Relaxed surfaces of GaAs (F-43m)

Miller indices refer to the conventional cell with roughly a = 5.7 Å. A slab's termination, or an adsorbate's site, needn't be the most stable one. Unless it was free, the lattice is the bulk crystal's, which may come from another functional.

A (310) slab (30 As and 30 Ga atoms), relaxed in r2SCAN+rVV10 with the first 24 atoms held:
60
Lattice="8.9269 0 0 0 11.2918 0 0 0 27.3304" pbc="T T F"
As 0 1.411 11.433
Ga 4.463 2.823 11.433
As 0 7.057 11.433
Ga 4.463 8.469 11.433
Ga 7.142 0 12.326
As 2.678 4.234 12.326
Ga 7.142 5.646 12.326
As 2.678 9.88 12.326
As 5.356 1.411 13.219
Ga 0.893 2.823 13.219
As 5.356 7.057 13.219
Ga 0.893 8.469 13.219
Ga 3.571 0 14.112
As 8.034 4.234 14.112
Ga 3.571 5.646 14.112
As 8.034 9.88 14.112
As 1.785 1.411 15.004
Ga 6.249 2.823 15.004
As 1.785 7.057 15.004
Ga 6.249 8.469 15.004
Ga 0 0 15.897
As 4.463 4.234 15.897
Ga 0 5.646 15.897
As 4.463 9.88 15.897
As 5.074 9.339 7.002
As 7.016 1.553 7.648
As 6.744 7.537 7.589
Ga 0.279 0.644 7.689
Ga 3.113 8.79 8.247
Ga 1.945 2.374 8.303
As 0.755 4.421 8.534
As 0.936 9.806 8.691
Ga 5.561 11.174 8.659
Ga 5.573 6.093 9.091
Ga 8.043 2.829 9.528
As 3.689 1.331 9.62
Ga 7.968 8.416 9.599
As 3.446 6.961 9.75
As 6.265 4.242 10.502
Ga 1.636 5.482 10.514
Ga 1.814 11.274 10.547
As 6.287 9.883 10.592
As 7.102 7.058 16.738
As 7.127 1.421 16.828
Ga 2.832 2.652 16.815
Ga 2.643 8.46 16.785
As 1.017 4.135 17.572
Ga 5.421 5.591 17.731
As 0.773 9.806 17.718
Ga 5.351 0.009 17.803
Ga 7.816 3.271 18.24
As 3.526 6.984 18.633
Ga 7.834 8.349 18.67
As 3.711 1.598 18.8
Ga 2.518 10.843 19.037
Ga 1.349 5.968 19.076
Ga 4.183 9.11 19.643
As 6.646 4.714 19.742
As 6.374 10.018 19.68
As 8.318 6.514 20.327

A (211) slab (28 As and 28 Ga atoms), relaxed in r2SCAN+rVV10 with the first 24 atoms held:
56
Lattice="7.9845 0 0 0 9.779 0 0 0 28.922" pbc="T T F"
Ga 1.996 0 11.58
Ga 5.988 0 11.58
As 1.996 7.334 11.58
As 5.988 7.334 11.58
As 0 4.075 12.732
As 3.992 4.075 12.732
Ga 0 6.519 12.732
Ga 3.992 6.519 12.732
As 1.996 0.815 13.885
As 5.988 0.815 13.885
Ga 1.996 3.26 13.885
Ga 5.988 3.26 13.885
Ga 0 0 15.037
Ga 3.992 0 15.037
As 0 7.334 15.037
As 3.992 7.334 15.037
As 1.996 4.075 16.19
As 5.988 4.075 16.19
Ga 1.996 6.519 16.19
Ga 5.988 6.519 16.19
As 0 0.815 17.342
As 3.992 0.815 17.342
Ga 0 3.26 17.342
Ga 3.992 3.26 17.342
As 1.996 0.599 6.626
As 5.988 0.598 6.627
Ga 1.996 2.566 7.746
Ga 5.988 2.566 7.746
As 0 7.238 7.824
As 3.992 7.238 7.824
Ga 0 9.663 8.031
Ga 3.992 9.663 8.031
Ga 1.996 6.813 9.149
Ga 5.988 6.815 9.151
As 1.996 4.215 9.386
As 5.988 4.216 9.386
As 0 0.767 10.373
As 3.992 0.767 10.373
Ga 0 3.2 10.478
Ga 3.993 3.2 10.478
As 1.996 7.319 18.429
Ga 1.996 9.755 18.444
Ga 5.988 9.75 18.515
As 5.988 7.303 18.573
As 4.171 4.048 19.692
As 7.806 4.048 19.692
Ga 0.085 6.5 19.69
Ga 3.908 6.5 19.69
Ga 1.996 3.265 20.183
As 1.996 0.901 20.777
As 5.988 0.752 20.885
Ga 0.057 9.337 21.388
Ga 3.935 9.337 21.388
Ga 5.988 3.448 21.627
As 0.735 7.149 22.038
As 3.257 7.149 22.038
